Relaxed crystal structures

BaSc2(SeO3)4 (P-1), relaxed in r2SCANh:
{"group": "P-1", "cell": {"a": 5.361, "b": 7.077, "c": 7.959, "alpha": 85.7, "beta": 89.46, "gamma": 85.09}, "sites": [["Ba", "1a", 0, 0, 0], ["Sc", "1b", 0, 0, 0.5], ["Sc", "1e", 0.5, 0.5, 0], ["Se", "2i", 0.0071, 0.5489, 0.7352], ["Se", "2i", 0.4771, 0.1998, 0.6866], ["O", "2i", 0.0233, 0.7129, 0.5735], ["O", "2i", 0.1605, 0.6423, 0.8933], ["O", "2i", 0.2468, 0.9349, 0.3002], ["O", "2i", 0.2744, 0.0319, 0.6777], ["O", "2i", 0.2955, 0.4153, 0.2086], ["O", "2i", 0.4371, 0.2421, 0.8937]]}

BaY2(SeO3)4 (P-1), relaxed in r2SCANh:
{"group": "P-1", "cell": {"a": 5.498, "b": 7.383, "c": 8.237, "alpha": 85.44, "beta": 88.69, "gamma": 84.91}, "sites": [["Ba", "1a", 0, 0, 0], ["Y", "1b", 0, 0, 0.5], ["Y", "1e", 0.5, 0.5, 0], ["Se", "2i", 0.0223, 0.546, 0.7282], ["Se", "2i", 0.4754, 0.191, 0.7034], ["O", "2i", 0.0245, 0.7056, 0.5724], ["O", "2i", 0.148, 0.6464, 0.8833], ["O", "2i", 0.2547, 0.9383, 0.2856], ["O", "2i", 0.276, 0.0326, 0.6901], ["O", "2i", 0.2756, 0.4447, 0.2205], ["O", "2i", 0.4287, 0.2298, 0.9032]]}

BaSc2(TeO3)4 (P-1), relaxed in r2SCANh:
{"group": "P-1", "cell": {"a": 5.624, "b": 7.212, "c": 7.966, "alpha": 85.64, "beta": 89.24, "gamma": 85.36}, "sites": [["Ba", "1a", 0, 0, 0], ["Sc", "1b", 0, 0, 0.5], ["Sc", "1e", 0.5, 0.5, 0], ["Te", "2i", 0.0043, 0.5345, 0.7406], ["Te", "2i", 0.4874, 0.2063, 0.6651], ["O", "2i", 0.0258, 0.7131, 0.5628], ["O", "2i", 0.1583, 0.6441, 0.912], ["O", "2i", 0.2282, 0.9398, 0.2946], ["O", "2i", 0.282, 0.0187, 0.6625], ["O", "2i", 0.3168, 0.4149, 0.2137], ["O", "2i", 0.4223, 0.2557, 0.8888]]}

BaSc2(SO3)4 (P-1), relaxed in r2SCANh:
{"group": "P-1", "cell": {"a": 5.207, "b": 6.855, "c": 7.951, "alpha": 85.32, "beta": 90.17, "gamma": 85.89}, "sites": [["Ba", "1a", 0, 0, 0], ["Sc", "1b", 0, 0, 0.5], ["Sc", "1e", 0.5, 0.5, 0], ["S", "2i", -0.0042, 0.5638, 0.7426], ["S", "2i", 0.4804, 0.1958, 0.6967], ["O", "2i", 0.0211, 0.7101, 0.5926], ["O", "2i", 0.1662, 0.6382, 0.8813], ["O", "2i", 0.2666, 0.9313, 0.311], ["O", "2i", 0.2726, 0.0512, 0.6839], ["O", "2i", 0.2754, 0.3902, 0.1931], ["O", "2i", 0.4691, 0.2314, 0.8867]]}

SrSc2(SeO3)4 (P-1), relaxed in r2SCANh:
{"group": "P-1", "cell": {"a": 5.309, "b": 7.015, "c": 7.756, "alpha": 85.86, "beta": 89.09, "gamma": 84.67}, "sites": [["Sr", "1a", 0, 0, 0], ["Sc", "1b", 0, 0, 0.5], ["Sc", "1e", 0.5, 0.5, 0], ["Se", "2i", 0.0119, 0.5476, 0.7338], ["Se", "2i", 0.4784, 0.1929, 0.6921], ["O", "2i", 0.0234, 0.7102, 0.5655], ["O", "2i", 0.149, 0.6524, 0.8979], ["O", "2i", 0.2374, 0.9378, 0.2839], ["O", "2i", 0.2835, 0.0187, 0.6791], ["O", "2i", 0.2996, 0.4289, 0.2191], ["O", "2i", 0.4169, 0.2391, 0.902]]}

BaY2(TeO3)4 (P-1), relaxed in r2SCANh:
{"group": "P-1", "cell": {"a": 5.774, "b": 7.44, "c": 8.252, "alpha": 85.42, "beta": 88.51, "gamma": 85.96}, "sites": [["Ba", "1a", 0, 0, 0], ["Y", "1b", 0, 0, 0.5], ["Y", "1e", 0.5, 0.5, 0], ["Te", "2i", 0.0214, 0.529, 0.7303], ["Te", "2i", 0.4894, 0.1988, 0.6826], ["O", "2i", 0.0289, 0.7024, 0.5574], ["O", "2i", 0.1506, 0.6466, 0.8965], ["O", "2i", 0.2333, 0.9405, 0.2803], ["O", "2i", 0.2882, 0.0177, 0.6712], ["O", "2i", 0.2943, 0.4477, 0.2254], ["O", "2i", 0.4127, 0.2403, 0.8982]]}
